Relaxed structures: Pnnm OsAs2(101) on F-43m InAs(100)

1 cell of OsAs2(101) on 2 of InAs(100), with [10-1] along [001]; the film is strained by −1.8% and −1.8% in the plane and +0.6% along its normal. The learned potential PET-MAD placed the film on the substrate, for up to three pairs of terminations. DFT then relaxed up to 6 Å on each side of the interface, with the rest of the substrate held and the rest of the film rigid, and the same atoms of each slab alone.

The interface (52 As, 16 In and 18 Os atoms), relaxed in r2SCAN+rVV10:
86
Lattice="4.3047 4.3047 0 -4.3047 4.3047 0 0 0 61.44" pbc="T T F"
As 2.148 4.309 6.845
In 2.151 2.656 8.761
In 2.152 5.948 8.776
As 0.004 2.158 10.215
As -0.005 6.462 10.214
In -4.281 4.311 11.763
In -0.024 4.31 11.763
As -2.152 4.305 13.275
As 2.152 4.305 13.275
In -2.152 2.152 14.797
In 2.152 2.152 14.797
As 0 2.152 16.319
As 0 6.457 16.319
In 0 0 17.841
In 0 4.305 17.841
As -2.152 4.305 19.363
As 2.152 4.305 19.363
In -2.152 2.152 20.885
In 2.152 2.152 20.885
As 0 2.152 22.407
As 0 6.457 22.407
In 0 0 23.929
In 0 4.305 23.929
As -2.152 4.305 25.451
As 2.152 4.305 25.451
In -2.179 2.2 26.987
In -2.103 6.421 26.984
As 0.006 2.14 28.457
As -0.01 6.686 28.562
In 0.225 4.401 29.842
In 3.818 4.542 30.278
As -2.216 4.17 30.648
As -2.122 2.567 32.369
As 1.115 3.782 32.425
Os -1.026 4.757 32.824
Os 3.232 4.787 32.89
As 1.087 1.472 33.205
As -0.089 6.943 33.205
As -1.051 3.685 34.997
As 2.107 4.828 35.049
Os -0.014 1.549 35.465
Os -0.028 5.855 35.481
As 2.146 2.568 35.941
As -3.309 3.716 35.921
As -1.166 1.56 37.668
As -0.021 4.71 37.665
Os 1.005 2.578 38.13
Os 1.003 6.881 38.13
As 3.173 3.606 38.593
As -2.284 4.751 38.593
As -0.14 2.586 40.324
As 1.005 5.736 40.322
Os -2.276 3.603 40.787
Os 2.031 3.604 40.787
As -0.105 0.328 41.249
As -1.257 5.777 41.25
As -2.273 2.457 42.978
As 0.887 3.613 42.981
Os -1.249 4.629 43.444
Os 3.057 4.63 43.444
As 0.921 1.354 43.906
As -0.231 6.803 43.907
As -1.247 3.484 45.635
As 1.913 4.639 45.638
Os -0.221 1.352 46.101
Os -0.223 5.655 46.1
As 1.947 2.38 46.563
As -3.51 3.525 46.563
As -0.221 4.51 48.292
As 2.939 5.665 48.295
Os 0.805 2.378 48.758
Os 0.803 6.681 48.757
As 2.974 3.406 49.22
As -2.483 4.551 49.22
As -0.316 2.426 50.972
As 0.846 5.566 50.97
Os -2.452 3.417 51.397
Os 1.841 3.428 51.394
As 4.021 4.45 51.853
As -1.434 5.599 51.853
As 0.763 3.513 53.842
As 1.933 6.647 53.837
Os 2.986 4.457 53.964
Os -1.427 4.563 53.966
As 0.758 1.169 54.511
As -0.41 6.642 54.513

The strained slab of Pnnm OsAs2(101) alone (36 As and 18 Os atoms), relaxed in r2SCAN+rVV10:
54
Lattice="4.3047 4.3047 0 -4.3047 4.3047 0 0 0 35.84" pbc="T T F"
As -2.174 2.827 6.84
As 0.977 3.982 6.841
Os -1.137 4.897 7.389
Os 3.046 5.019 7.39
As 0.973 1.635 7.623
As -0.216 7.128 7.623
As -1.118 3.874 9.513
As 2.024 5.037 9.515
Os -0.08 1.748 9.955
Os -0.103 6.075 9.955
As 2.066 2.768 10.404
As -3.387 3.915 10.405
As -1.236 1.765 12.148
As -0.091 4.914 12.145
Os 0.935 2.783 12.61
Os 0.933 7.086 12.61
As 3.103 3.811 13.072
As -2.354 4.956 13.073
As -0.21 2.791 14.804
As 0.935 5.941 14.802
Os -2.346 3.808 15.267
Os 1.961 3.809 15.267
As -0.175 0.532 15.729
As -1.328 5.982 15.73
As -2.343 2.662 17.458
As 0.817 3.817 17.461
Os -1.32 4.834 17.924
Os 2.987 4.835 17.924
As 0.851 1.559 18.386
As -0.301 7.008 18.387
As -1.317 3.688 20.115
As 1.843 4.844 20.118
Os -0.291 1.557 20.581
Os -0.293 5.86 20.58
As 1.877 2.585 21.043
As -3.58 3.73 21.043
As -1.436 1.565 22.775
As -0.291 4.715 22.772
Os 0.735 2.583 23.238
Os 0.733 6.886 23.237
As 2.903 3.611 23.7
As -2.554 4.756 23.7
As -0.386 2.63 25.452
As 0.776 5.771 25.45
Os -2.522 3.621 25.877
Os 1.771 3.633 25.874
As 3.951 4.655 26.333
As -1.504 5.804 26.333
As -2.442 2.547 28.317
As 0.693 3.718 28.322
Os 2.916 4.662 28.444
Os -1.497 4.768 28.446
As 0.688 1.374 28.991
As -0.48 6.847 28.993

The interface (52 As, 16 In and 18 Os atoms), relaxed in r2SCAN+rVV10:
86
Lattice="4.3047 4.3047 0 -4.3047 4.3047 0 0 0 60.48" pbc="T T F"
In -4.298 4.301 7.337
As -1.806 4.308 7.462
As 1.816 4.307 7.462
In -2.152 2.154 9.061
In 2.153 2.156 9.063
As 0 2.145 10.597
As 0 6.464 10.599
In 0 0 12.107
In 0 4.305 12.107
As -2.152 4.305 13.629
As 2.152 4.305 13.629
In -2.152 2.152 15.151
In 2.152 2.152 15.151
As 0 2.152 16.673
As 0 6.457 16.673
In 0 0 18.195
In 0 4.305 18.195
As -2.152 4.305 19.717
As 2.152 4.305 19.717
In -2.152 2.152 21.239
In 2.152 2.152 21.239
As 0 2.152 22.761
As 0 6.457 22.761
In 0 0 24.283
In 0 4.305 24.283
As -2.143 4.321 25.805
As 2.138 4.264 25.819
In -2.118 2.138 27.317
In -2.123 6.457 27.427
As -0.006 2.096 28.916
As 0.114 7.187 28.916
In -0.312 4.609 29.103
As -2.16 4.941 30.919
As 3.308 3.871 31.089
Os 0.037 1.7 31.423
Os 0.023 6.066 31.477
As -2.108 2.713 31.815
As 0.981 3.873 31.816
As 0.059 0.564 33.621
As -1.097 5.997 33.599
Os 1.074 2.74 34.051
Os 1.082 7.036 34.077
As -1.061 3.751 34.522
As 2.099 4.908 34.531
As 1.082 1.597 36.258
As -0.063 7.057 36.261
Os -2.197 3.77 36.724
Os 2.106 3.769 36.724
As -1.181 1.639 37.187
As -0.028 4.798 37.186
As 2.109 2.623 38.915
As -3.341 3.779 38.918
Os -1.171 4.796 39.381
Os 3.132 4.795 39.38
As -0.154 2.665 39.843
As 0.998 5.824 39.843
As 3.135 3.65 41.572
As -2.315 4.805 41.575
Os -0.146 1.517 42.037
Os -0.144 5.823 42.038
As -2.28 2.546 42.5
As 0.872 3.691 42.5
As -0.144 0.371 44.229
As -1.289 5.831 44.232
Os 0.88 2.543 44.694
Os 0.882 6.849 44.694
As -1.254 3.572 45.157
As 1.898 4.717 45.157
As 0.882 1.397 46.886
As -0.262 6.857 46.889
Os -2.397 3.571 47.351
Os 1.906 3.569 47.351
As -1.38 1.439 47.814
As -0.228 4.598 47.813
As 1.949 2.454 49.564
As -3.517 3.618 49.566
Os -1.361 4.621 49.988
Os 2.956 4.609 49.99
As -0.331 2.487 50.447
As 0.82 5.643 50.446
As 3.036 3.535 52.431
As -2.438 4.705 52.436
Os -0.324 1.45 52.56
Os -0.216 5.649 52.558
As 0.693 3.53 53.106
As 1.861 6.666 53.105
